Relaxed structures from a DFT study of SiH2 adsorbed on bare C54-TiSi2(001)

They can include metastable forms and reference structures, such as a clean host or a free molecule. Learned potentials proposed many of the starting structures, and made any amorphous part.

A slab (2 H, 65 Si and 32 Ti atoms), relaxed in r2SCAN+rVV10 with the first 48 atoms held:
99
Lattice="12.5473 0 0 -1.763 12.492 0 0 0 23" pbc="T T F"
Si 4.962 0.254 5
Ti 2.242 0.781 5
Si 12.07 1.307 5
Si 9.447 1.816 5
Ti 6.727 2.342 5
Si 4.008 2.869 5
Si 1.384 3.377 5
Ti 11.212 3.904 5
Si 8.493 4.43 5
Si 5.869 4.939 5
Ti 3.15 5.465 5
Si 0.43 5.992 5
Si 10.354 6.5 5
Ti 7.635 7.027 5
Si 4.915 7.553 5
Si 2.292 8.062 5
Ti -0.428 8.588 5
Si 9.4 9.115 5
Si 6.776 9.623 5
Ti 4.057 10.15 5
Si 1.337 10.676 5
Si -1.286 11.184 5
Ti 8.542 11.711 5
Si 5.822 12.238 5
Ti 0 0 7.127
Si 9.828 0.527 7.127
Si 7.204 1.035 7.127
Ti 4.485 1.562 7.127
Si 1.765 2.088 7.127
Si 11.689 2.596 7.127
Ti 8.97 3.123 7.127
Si 6.25 3.65 7.127
Si 3.627 4.158 7.127
Ti 0.907 4.684 7.127
Si 10.735 5.211 7.127
Si 8.112 5.719 7.127
Ti 5.392 6.246 7.127
Si 2.673 6.773 7.127
Si 0.049 7.281 7.127
Ti 9.877 7.808 7.127
Si 7.157 8.334 7.127
Si 4.534 8.842 7.127
Ti 1.815 9.369 7.127
Si -0.905 9.896 7.127
Si 9.019 10.404 7.127
Ti 6.299 10.931 7.127
Si 3.58 11.457 7.127
Si 0.956 11.965 7.127
Ti 2.706 3.134 9.242
Si 4.504 5.181 9.244
Ti 8.085 9.367 9.234
Ti 4.499 12.489 9.233
Si 3.522 0.591 9.283
Si 0.912 1.081 9.26
Ti 10.738 1.555 9.33
Si 8.032 2.042 9.261
Si 5.415 2.548 9.289
Si -0.045 3.678 9.331
Si 9.923 4.161 9.333
Ti 7.193 4.679 9.339
Si 1.88 5.677 9.29
Ti 11.665 6.234 9.291
Si 8.939 6.817 9.293
Si 6.3 7.306 9.258
Ti 3.604 7.828 9.331
Si 0.905 8.318 9.255
Si 10.825 8.796 9.291
Si 5.353 9.952 9.285
Si 2.706 10.456 9.252
Ti 0.015 10.942 9.334
Si 9.868 11.439 9.261
Si 7.235 11.914 9.275
Si 11.217 0.059 11.369
Ti 8.491 0.654 11.38
Si 3.155 1.958 11.442
Si 7.524 3.081 11.43
Ti 5.019 3.89 11.386
Ti 9.362 5.546 11.392
Si 6.685 6.203 11.379
Si 4.18 6.308 11.354
Ti 1.569 7.067 11.379
Si 11.239 7.542 11.437
Ti 5.742 8.634 11.38
Si 3.091 9.386 11.39
Si 0.558 9.451 11.378
Ti 10.389 10.118 11.394
Si 7.657 10.552 11.443
Si 4.836 11.274 11.445
Ti 2.15 11.783 11.387
Si -0.564 12.41 11.369
Si 5.8 1.167 11.457
Ti 0.431 2.375 11.48
Si 9.935 2.859 11.454
Si 2.299 4.36 11.459
Si -0.16 5.215 11.547
Si 8.464 8.205 11.47
Si 11.336 3.791 12.988
H -0.053 2.673 13.316
H 10.947 4.045 14.4

A slab (2 H, 65 Si and 32 Ti atoms), relaxed in r2SCAN+rVV10 with the first 48 atoms held:
99
Lattice="12.5473 0 0 -1.763 12.492 0 0 0 23" pbc="T T F"
Si 4.962 0.254 5
Ti 2.242 0.781 5
Si 12.07 1.307 5
Si 9.447 1.816 5
Ti 6.727 2.342 5
Si 4.008 2.869 5
Si 1.384 3.377 5
Ti 11.212 3.904 5
Si 8.493 4.43 5
Si 5.869 4.939 5
Ti 3.15 5.465 5
Si 0.43 5.992 5
Si 10.354 6.5 5
Ti 7.635 7.027 5
Si 4.915 7.553 5
Si 2.292 8.062 5
Ti -0.428 8.588 5
Si 9.4 9.115 5
Si 6.776 9.623 5
Ti 4.057 10.15 5
Si 1.337 10.676 5
Si -1.286 11.184 5
Ti 8.542 11.711 5
Si 5.822 12.238 5
Ti 0 0 7.127
Si 9.828 0.527 7.127
Si 7.204 1.035 7.127
Ti 4.485 1.562 7.127
Si 1.765 2.088 7.127
Si 11.689 2.596 7.127
Ti 8.97 3.123 7.127
Si 6.25 3.65 7.127
Si 3.627 4.158 7.127
Ti 0.907 4.684 7.127
Si 10.735 5.211 7.127
Si 8.112 5.719 7.127
Ti 5.392 6.246 7.127
Si 2.673 6.773 7.127
Si 0.049 7.281 7.127
Ti 9.877 7.808 7.127
Si 7.157 8.334 7.127
Si 4.534 8.842 7.127
Ti 1.815 9.369 7.127
Si -0.905 9.896 7.127
Si 9.019 10.404 7.127
Ti 6.299 10.931 7.127
Si 3.58 11.457 7.127
Si 0.956 11.965 7.127
Ti 10.764 1.56 9.244
Ti 3.593 7.816 9.232
Si 5.365 9.887 9.248
Ti 0.019 10.932 9.242
Si 7.228 11.981 9.248
Si 3.572 0.485 9.258
Si 0.949 0.988 9.292
Si 8.029 2.101 9.266
Si 5.406 2.615 9.297
Si 0.006 3.615 9.265
Si 9.924 4.099 9.294
Si 4.46 5.26 9.336
Si 1.814 5.748 9.262
Si 8.962 6.764 9.272
Si 6.316 7.264 9.263
Si 0.867 8.387 9.289
Si 10.784 8.889 9.261
Ti 8.083 9.374 9.315
Si 2.749 10.365 9.288
Si 9.84 11.505 9.291
Ti 4.512 12.482 9.291
Ti 2.702 3.12 9.353
Ti 7.195 4.683 9.363
Ti 11.661 6.253 9.352
Si 11.189 0.383 11.449
Ti 8.46 0.776 11.372
Si 5.814 1.418 11.379
Si 3.262 1.598 11.383
Ti 0.548 2.305 11.393
Si -0.325 4.733 11.39
Si 2.206 4.664 11.396
Ti 9.509 5.438 11.377
Si 4.067 6.66 11.449
Ti 1.286 7.076 11.386
Si 11.13 7.785 11.391
Si 8.602 7.911 11.407
Ti 5.897 8.593 11.357
Si 3.172 9.028 11.417
Ti 10.257 10.212 11.402
Si 7.549 10.821 11.361
Si 5.028 11.055 11.363
Ti 2.331 11.658 11.407
Si 10.306 2.744 11.464
Si 7.714 3.331 11.54
Ti 4.892 3.908 11.481
Si 6.791 6.092 11.536
Si 0.44 9.735 11.452
Si -0.385 12.135 11.453
Si 6.767 4.558 13.252
H 5.215 4.062 13.383
H 7.017 4.652 14.722

A slab (2 H, 65 Si and 32 Ti atoms), relaxed in r2SCAN+rVV10 with the first 48 atoms held:
99
Lattice="12.5473 0 0 -1.763 12.492 0 0 0 23" pbc="T T F"
Si 4.962 0.254 5
Ti 2.242 0.781 5
Si 12.07 1.307 5
Si 9.447 1.816 5
Ti 6.727 2.342 5
Si 4.008 2.869 5
Si 1.384 3.377 5
Ti 11.212 3.904 5
Si 8.493 4.43 5
Si 5.869 4.939 5
Ti 3.15 5.465 5
Si 0.43 5.992 5
Si 10.354 6.5 5
Ti 7.635 7.027 5
Si 4.915 7.553 5
Si 2.292 8.062 5
Ti -0.428 8.588 5
Si 9.4 9.115 5
Si 6.776 9.623 5
Ti 4.057 10.15 5
Si 1.337 10.676 5
Si -1.286 11.184 5
Ti 8.542 11.711 5
Si 5.822 12.238 5
Ti 0 0 7.127
Si 9.828 0.527 7.127
Si 7.204 1.035 7.127
Ti 4.485 1.562 7.127
Si 1.765 2.088 7.127
Si 11.689 2.596 7.127
Ti 8.97 3.123 7.127
Si 6.25 3.65 7.127
Si 3.627 4.158 7.127
Ti 0.907 4.684 7.127
Si 10.735 5.211 7.127
Si 8.112 5.719 7.127
Ti 5.392 6.246 7.127
Si 2.673 6.773 7.127
Si 0.049 7.281 7.127
Ti 9.877 7.808 7.127
Si 7.157 8.334 7.127
Si 4.534 8.842 7.127
Ti 1.815 9.369 7.127
Si -0.905 9.896 7.127
Si 9.019 10.404 7.127
Ti 6.299 10.931 7.127
Si 3.58 11.457 7.127
Si 0.956 11.965 7.127
Si 8.051 2.084 9.246
Si 5.418 2.61 9.245
Ti 2.692 3.143 9.246
Si 4.46 5.205 9.249
Ti -0.876 6.248 9.236
Si 6.325 7.288 9.249
Ti 8.103 9.342 9.247
Si 2.74 10.403 9.246
Si 3.558 0.598 9.277
Si -0.045 3.703 9.306
Si 9.891 4.162 9.261
Ti 7.185 4.684 9.312
Si 1.843 5.7 9.296
Si 8.941 6.794 9.286
Ti 3.605 7.802 9.305
Si 0.9 8.324 9.271
Si 10.828 8.789 9.287
Si 5.373 9.871 9.253
Si 9.901 11.447 9.348
Si 7.234 11.884 9.286
Ti 4.514 12.487 9.312
Si 0.887 1.053 9.355
Ti 10.743 1.54 9.364
Ti 0.031 10.95 9.355
Ti 8.425 0.729 11.338
Ti 2.362 11.763 11.338
Si 5.718 1.46 11.356
Si 10.253 3.032 11.372
Si 7.685 3.21 11.385
Ti 4.988 3.928 11.387
Si 2.3 4.388 11.435
Ti 9.328 5.458 11.401
Si 6.661 6.117 11.358
Si 4.08 6.352 11.366
Ti 1.402 7.017 11.411
Si 8.547 8.09 11.429
Ti 5.799 8.549 11.401
Si 3.126 9.278 11.378
Si 0.596 9.505 11.385
Ti 10.387 10.033 11.406
Si 5.097 11.032 11.364
Si 3.195 1.936 11.457
Ti 0.496 2.483 11.485
Si -0.492 5.059 11.452
Si 11.188 7.401 11.458
Si 7.643 10.413 11.54
Si 9.067 12.359 11.524
Si -0.134 12.486 11.495
Si 12.496 0.319 13.029
H -0.124 1.915 13.243
H 10.787 12.392 14.454

A slab (2 H, 65 Si and 32 Ti atoms), relaxed in rev-vdW-DF2 with the first 48 atoms held:
99
Lattice="12.6175 0 0 -1.7729 12.5619 0 0 0 23.1288" pbc="T T F"
Si 4.99 0.255 5.028
Ti 2.255 0.785 5.028
Si 12.138 1.314 5.028
Si 9.5 1.826 5.028
Ti 6.765 2.355 5.028
Si 4.03 2.885 5.028
Si 1.392 3.396 5.028
Ti 11.275 3.926 5.028
Si 8.541 4.455 5.028
Si 5.902 4.967 5.028
Ti 3.168 5.496 5.028
Si 0.432 6.026 5.028
Si 10.412 6.536 5.028
Ti 7.678 7.066 5.028
Si 4.942 7.595 5.028
Si 2.305 8.107 5.028
Ti -0.43 8.636 5.028
Si 9.453 9.166 5.028
Si 6.814 9.677 5.028
Ti 4.08 10.207 5.028
Si 1.344 10.736 5.028
Si -1.293 11.247 5.028
Ti 8.59 11.777 5.028
Si 5.855 12.306 5.028
Ti 0 0 7.167
Si 9.883 0.53 7.167
Si 7.244 1.041 7.167
Ti 4.51 1.571 7.167
Si 1.775 2.1 7.167
Si 11.755 2.611 7.167
Ti 9.02 3.141 7.167
Si 6.285 3.67 7.167
Si 3.647 4.181 7.167
Ti 0.912 4.71 7.167
Si 10.795 5.24 7.167
Si 8.157 5.751 7.167
Ti 5.422 6.281 7.167
Si 2.688 6.811 7.167
Si 0.049 7.322 7.167
Ti 9.932 7.852 7.167
Si 7.197 8.381 7.167
Si 4.559 8.892 7.167
Ti 1.825 9.421 7.167
Si -0.91 9.951 7.167
Si 9.069 10.462 7.167
Ti 6.334 10.992 7.167
Si 3.6 11.521 7.167
Si 0.961 12.032 7.167
Ti 6.313 0.003 9.289
Si 3.562 0.579 9.327
Si 0.91 1.067 9.319
Si 8.114 2.059 9.302
Si 5.45 2.562 9.324
Ti 2.706 3.144 9.335
Si 9.924 4.186 9.315
Si 4.514 5.245 9.32
Ti -0.872 6.28 9.332
Si 8.987 6.859 9.327
Si 6.327 7.37 9.307
Si 0.912 8.37 9.316
Si 10.871 8.847 9.325
Ti 8.129 9.421 9.292
Si 5.39 10.005 9.334
Si 2.737 10.501 9.306
Si 9.934 11.489 9.303
Si 7.278 11.982 9.335
Ti 10.812 1.558 9.374
Si -0.018 3.715 9.399
Ti 7.216 4.714 9.381
Si 1.843 5.697 9.376
Ti 3.619 7.866 9.376
Ti 0.023 10.995 9.384
Si 11.314 0.037 11.436
Ti 8.635 0.731 11.438
Si 7.794 3.178 11.443
Ti 5.159 3.929 11.419
Ti 9.298 5.499 11.428
Ti 1.432 7.08 11.425
Ti 5.802 8.706 11.444
Si 3.111 9.375 11.44
Ti 10.446 10.159 11.436
Ti 2.227 11.828 11.445
Si 5.901 1.227 11.503
Si 3.315 1.878 11.478
Ti 0.33 2.321 11.517
Si 10.291 3.057 11.47
Si 6.664 6.257 11.454
Si 4.175 6.4 11.493
Si 11.171 7.553 11.498
Si 8.553 8.196 11.505
Si 0.575 9.534 11.46
Si 7.712 10.618 11.52
Si 4.963 11.382 11.521
Si -0.514 12.465 11.45
Si 2.593 4.404 11.586
Si 11.885 5.128 11.598
Si 0.865 4.404 13.09
H 0.335 2.872 13.374
H 0.996 4.839 14.514

A slab (2 H, 65 Si and 32 Ti atoms), relaxed in vdW-DF2 with the first 48 atoms held:
99
Lattice="12.8861 0 0 -1.8106 12.8293 0 0 0 23.621" pbc="T T F"
Si 5.096 0.261 5.135
Ti 2.303 0.802 5.135
Si 12.396 1.342 5.135
Si 9.702 1.865 5.135
Ti 6.909 2.405 5.135
Si 4.116 2.946 5.135
Si 1.421 3.468 5.135
Ti 11.515 4.009 5.135
Si 8.722 4.55 5.135
Si 6.028 5.072 5.135
Ti 3.235 5.613 5.135
Si 0.442 6.154 5.135
Si 10.634 6.676 5.135
Ti 7.841 7.217 5.135
Si 5.048 7.757 5.135
Si 2.354 8.28 5.135
Ti -0.44 8.82 5.135
Si 9.654 9.361 5.135
Si 6.959 9.883 5.135
Ti 4.166 10.424 5.135
Si 1.373 10.964 5.135
Si -1.321 11.486 5.135
Ti 8.773 12.027 5.135
Si 5.979 12.568 5.135
Ti 0 0 7.319
Si 10.093 0.541 7.319
Si 7.399 1.063 7.319
Ti 4.606 1.604 7.319
Si 1.813 2.144 7.319
Si 12.005 2.666 7.319
Ti 9.212 3.207 7.319
Si 6.419 3.749 7.319
Si 3.725 4.27 7.319
Ti 0.931 4.811 7.319
Si 11.025 5.352 7.319
Si 8.331 5.873 7.319
Ti 5.538 6.415 7.319
Si 2.745 6.956 7.319
Si 0.05 7.478 7.319
Ti 10.144 8.019 7.319
Si 7.35 8.559 7.319
Si 4.656 9.081 7.319
Ti 1.864 9.622 7.319
Si -0.929 10.163 7.319
Si 9.262 10.685 7.319
Ti 6.469 11.226 7.319
Si 3.677 11.766 7.319
Si 0.982 12.288 7.319
Si 3.641 0.582 9.473
Si 0.838 1.069 9.533
Ti 11.004 1.587 9.524
Si 8.186 2.178 9.477
Si 5.554 2.607 9.496
Ti 2.75 3.204 9.504
Si -0.03 3.787 9.499
Si 10.181 4.231 9.543
Si 4.615 5.396 9.472
Si 9.193 7.004 9.527
Si 6.546 7.433 9.505
Ti 3.691 8.037 9.503
Si 11.115 9.019 9.494
Si 5.661 10.126 9.482
Si 2.705 10.743 9.456
Si 10.214 11.732 9.454
Si 7.268 12.325 9.482
Ti 7.356 4.809 9.563
Si 1.787 5.806 9.568
Ti -0.875 6.418 9.611
Si 0.969 8.629 9.573
Ti 8.326 9.627 9.598
Ti 0.013 11.243 9.571
Ti 4.604 12.815 9.603
Si 4.136 10.331 11.358
Si 8.831 12.205 11.401
Ti 5.087 4.033 11.536
Ti 8.593 0.837 11.596
Si 3.05 1.644 11.615
Ti 0.442 2.499 11.641
Ti 9.526 5.548 11.63
Si 4.141 6.585 11.636
Ti 1.389 7.197 11.621
Ti 6.114 8.767 11.617
Ti 10.722 10.433 11.598
Ti 2.21 12.068 11.631
Si 10.588 3.028 11.686
Si 8.095 3.336 11.695
Si 2.487 4.609 11.657
Si 6.602 6.232 11.739
Si 9.221 8.172 11.746
Si -0.884 12.778 11.734
Si 5.569 1.503 11.78
Si 0.829 9.809 11.758
Si -1.045 8.181 11.866
Si 11.901 5.95 12.493
Si 8.169 10.139 12.511
Si 4.73 12.344 12.582
Si 0.854 4.765 13.33
H 0.174 3.347 13.444
H 1.372 4.967 14.708

A slab (2 H, 65 Si and 32 Ti atoms), relaxed in optB88-vdW with the first 48 atoms held:
99
Lattice="12.6778 0 0 -1.7814 12.6219 0 0 0 23.2392" pbc="T T F"
Si 5.014 0.257 5.052
Ti 2.265 0.789 5.052
Si 12.195 1.321 5.052
Si 9.545 1.835 5.052
Ti 6.797 2.366 5.052
Si 4.05 2.899 5.052
Si 1.398 3.412 5.052
Ti 11.329 3.945 5.052
Si 8.581 4.476 5.052
Si 5.93 4.99 5.052
Ti 3.183 5.522 5.052
Si 0.434 6.054 5.052
Si 10.462 6.568 5.052
Ti 7.714 7.1 5.052
Si 4.966 7.632 5.052
Si 2.316 8.146 5.052
Ti -0.433 8.677 5.052
Si 9.498 9.21 5.052
Si 6.847 9.723 5.052
Ti 4.099 10.256 5.052
Si 1.351 10.787 5.052
Si -1.299 11.3 5.052
Ti 8.631 11.833 5.052
Si 5.883 12.365 5.052
Ti 0 0 7.201
Si 9.93 0.532 7.201
Si 7.279 1.046 7.201
Ti 4.532 1.578 7.201
Si 1.783 2.11 7.201
Si 11.811 2.623 7.201
Ti 9.063 3.156 7.201
Si 6.315 3.688 7.201
Si 3.665 4.201 7.201
Ti 0.916 4.733 7.201
Si 10.847 5.265 7.201
Si 8.196 5.779 7.201
Ti 5.448 6.311 7.201
Si 2.701 6.843 7.201
Si 0.049 7.357 7.201
Ti 9.98 7.889 7.201
Si 7.231 8.421 7.201
Si 4.581 8.934 7.201
Ti 1.834 9.466 7.201
Si -0.914 9.999 7.201
Si 9.113 10.512 7.201
Ti 6.364 11.045 7.201
Si 3.617 11.576 7.201
Si 0.966 12.089 7.201
Ti 6.345 0.006 9.325
Si 8.158 2.065 9.346
Ti 8.169 9.46 9.328
Si 2.746 10.555 9.342
Si 9.983 11.543 9.34
Si 3.572 0.593 9.364
Si 0.913 1.072 9.359
Ti 10.865 1.564 9.417
Si 5.479 2.569 9.358
Ti 2.719 3.158 9.372
Si -0.016 3.738 9.445
Si 9.971 4.203 9.357
Ti 7.252 4.736 9.429
Si 4.543 5.27 9.361
Si 1.851 5.717 9.417
Ti -0.872 6.309 9.373
Si 9.03 6.894 9.363
Si 6.356 7.406 9.351
Ti 3.636 7.903 9.421
Si 0.919 8.411 9.356
Si 10.931 8.878 9.361
Si 5.419 10.059 9.378
Ti 0.024 11.045 9.435
Si 7.311 12.03 9.382
Si 11.343 0.005 11.483
Ti 8.671 0.716 11.475
Si 3.336 1.893 11.531
Si 10.356 3.098 11.522
Si 7.861 3.175 11.498
Ti 5.201 3.944 11.451
Ti 9.337 5.527 11.461
Si 6.678 6.307 11.512
Si 4.191 6.402 11.543
Ti 1.469 7.117 11.453
Ti 5.837 8.764 11.479
Si 3.152 9.462 11.488
Si 0.619 9.564 11.514
Ti 10.521 10.206 11.461
Ti 2.209 11.889 11.472
Si -0.563 12.529 11.499
Si 5.905 1.237 11.554
Ti 0.316 2.316 11.554
Si 11.234 7.6 11.559
Si 8.617 8.233 11.558
Si 7.806 10.599 11.613
Si 4.927 11.507 11.62
Si 2.623 4.386 11.652
Si 11.933 5.218 11.686
Si 0.869 4.419 13.13
H 0.321 2.906 13.408
H 1.015 4.857 14.547

A slab (2 H, 65 Si and 32 Ti atoms), relaxed in RPBE with the first 48 atoms held:
99
Lattice="12.7079 0 0 -1.7856 12.6519 0 0 0 23.2944" pbc="T T F"
Si 5.026 0.257 5.064
Ti 2.271 0.791 5.064
Si 12.225 1.324 5.064
Si 9.568 1.839 5.064
Ti 6.813 2.372 5.064
Si 4.059 2.906 5.064
Si 1.402 3.42 5.064
Ti 11.355 3.954 5.064
Si 8.602 4.487 5.064
Si 5.944 5.002 5.064
Ti 3.19 5.535 5.064
Si 0.435 6.069 5.064
Si 10.486 6.583 5.064
Ti 7.733 7.117 5.064
Si 4.978 7.65 5.064
Si 2.321 8.165 5.064
Ti -0.433 8.698 5.064
Si 9.52 9.232 5.064
Si 6.863 9.746 5.064
Ti 4.109 10.28 5.064
Si 1.354 10.813 5.064
Si -1.302 11.327 5.064
Ti 8.651 11.861 5.064
Si 5.896 12.395 5.064
Ti 0 0 7.218
Si 9.954 0.534 7.218
Si 7.296 1.048 7.218
Ti 4.542 1.582 7.218
Si 1.788 2.115 7.218
Si 11.839 2.629 7.218
Ti 9.085 3.163 7.218
Si 6.33 3.697 7.218
Si 3.673 4.211 7.218
Ti 0.919 4.744 7.218
Si 10.872 5.278 7.218
Si 8.216 5.792 7.218
Ti 5.461 6.326 7.218
Si 2.707 6.86 7.218
Si 0.05 7.374 7.218
Ti 10.003 7.908 7.218
Si 7.249 8.441 7.218
Si 4.592 8.955 7.218
Ti 1.838 9.489 7.218
Si -0.917 10.023 7.218
Si 9.134 10.537 7.218
Ti 6.38 11.071 7.218
Si 3.626 11.604 7.218
Si 0.968 12.118 7.218
Ti 6.359 0.003 9.352
Si 3.584 0.584 9.396
Si 0.918 1.077 9.386
Ti 10.89 1.568 9.442
Si 8.169 2.071 9.368
Si 5.496 2.579 9.395
Ti 2.725 3.167 9.4
Si 9.999 4.218 9.381
Ti 7.268 4.747 9.447
Si 4.543 5.278 9.386
Si 1.864 5.742 9.442
Ti -0.877 6.324 9.396
Si 9.046 6.909 9.398
Si 6.375 7.424 9.373
Ti 3.645 7.923 9.444
Si 0.917 8.429 9.382
Si 10.954 8.909 9.395
Ti 8.187 9.488 9.355
Si 5.423 10.077 9.404
Si 2.76 10.578 9.372
Si 10.002 11.568 9.369
Si 7.337 12.068 9.405
Si -0.028 3.74 9.467
Ti 0.024 11.074 9.451
Si 11.399 0.028 11.511
Ti 8.695 0.735 11.525
Si 10.363 3.086 11.542
Si 7.849 3.194 11.515
Ti 5.193 3.957 11.507
Ti 9.371 5.539 11.515
Si 6.72 6.311 11.527
Ti 1.442 7.128 11.509
Ti 5.848 8.769 11.531
Si 3.13 9.452 11.516
Si 0.577 9.59 11.533
Ti 10.517 10.229 11.521
Ti 2.246 11.915 11.528
Si -0.517 12.564 11.523
Si 5.943 1.234 11.58
Si 3.35 1.89 11.553
Ti 0.338 2.344 11.607
Si 4.216 6.436 11.564
Si 11.247 7.605 11.575
Si 8.618 8.255 11.582
Si 7.761 10.701 11.593
Si 5.004 11.456 11.594
Si 2.607 4.441 11.665
Si 11.976 5.159 11.678
Si 0.872 4.435 13.18
H 0.338 2.899 13.481
H 1.004 4.874 14.607

The free adsorbate (2 H and 1 Si atoms), relaxed in optB88-vdW:
3
pbc="F F F"
Si 0.22 0.637 0.232
H -1.022 -0.22 0.478
H 0.802 -0.417 -0.71

A slab (64 Si and 32 Ti atoms), relaxed in vdW-DF2 with the first 48 atoms held:
96
Lattice="12.8861 0 0 -1.8106 12.8293 0 0 0 23.621" pbc="T T F"
Si 5.096 0.261 5.135
Ti 2.303 0.802 5.135
Si 12.396 1.342 5.135
Si 9.702 1.865 5.135
Ti 6.909 2.405 5.135
Si 4.116 2.946 5.135
Si 1.421 3.468 5.135
Ti 11.515 4.009 5.135
Si 8.722 4.55 5.135
Si 6.028 5.072 5.135
Ti 3.235 5.613 5.135
Si 0.442 6.154 5.135
Si 10.634 6.676 5.135
Ti 7.841 7.217 5.135
Si 5.048 7.757 5.135
Si 2.354 8.28 5.135
Ti -0.44 8.82 5.135
Si 9.654 9.361 5.135
Si 6.959 9.883 5.135
Ti 4.166 10.424 5.135
Si 1.373 10.964 5.135
Si -1.321 11.486 5.135
Ti 8.773 12.027 5.135
Si 5.979 12.568 5.135
Ti 0 0 7.319
Si 10.093 0.541 7.319
Si 7.399 1.063 7.319
Ti 4.606 1.604 7.319
Si 1.813 2.144 7.319
Si 12.005 2.666 7.319
Ti 9.212 3.207 7.319
Si 6.419 3.749 7.319
Si 3.725 4.27 7.319
Ti 0.931 4.811 7.319
Si 11.025 5.352 7.319
Si 8.331 5.873 7.319
Ti 5.538 6.415 7.319
Si 2.745 6.956 7.319
Si 0.05 7.478 7.319
Ti 10.144 8.019 7.319
Si 7.35 8.559 7.319
Si 4.656 9.081 7.319
Ti 1.864 9.622 7.319
Si -0.929 10.163 7.319
Si 9.262 10.685 7.319
Ti 6.469 11.226 7.319
Si 3.677 11.766 7.319
Si 0.982 12.288 7.319
Si 3.653 0.56 9.469
Ti 11.024 1.598 9.519
Si 8.184 2.201 9.491
Si 5.576 2.601 9.512
Ti 2.766 3.205 9.512
Si 0.001 3.759 9.453
Si 10.169 4.243 9.524
Si 4.601 5.389 9.472
Si 1.835 5.84 9.534
Ti -0.895 6.42 9.545
Si 9.174 7.003 9.522
Si 6.548 7.418 9.505
Ti 3.707 8.019 9.516
Si 11.111 9.023 9.479
Si 5.658 10.123 9.495
Si 2.695 10.708 9.478
Si 10.214 11.74 9.464
Si 7.273 12.33 9.492
Si 0.855 1.061 9.561
Ti 7.363 4.811 9.569
Si 0.97 8.594 9.564
Ti 8.319 9.636 9.606
Ti 0.003 11.246 9.584
Ti 4.611 12.811 9.617
Si 4.142 10.302 11.381
Si 8.821 12.212 11.402
Ti 4.977 3.996 11.529
Ti 8.598 0.877 11.608
Si 3.057 1.603 11.608
Ti 0.488 2.582 11.618
Ti 9.718 5.625 11.611
Si 4.028 6.512 11.645
Ti 6.137 8.744 11.634
Ti 10.712 10.416 11.599
Ti 2.214 12.044 11.634
Si 10.659 3.026 11.681
Si 8.206 3.418 11.735
Si 2.257 4.616 11.667
Si 6.508 6.182 11.733
Ti 1.353 7.169 11.662
Si 11.626 8.01 11.718
Si 0.759 9.764 11.737
Si 5.554 1.494 11.828
Si 9.107 8.162 11.792
Si -0.86 12.812 11.778
Si -0.686 5.756 12.2
Si 8.146 10.157 12.536
Si 4.75 12.348 12.572
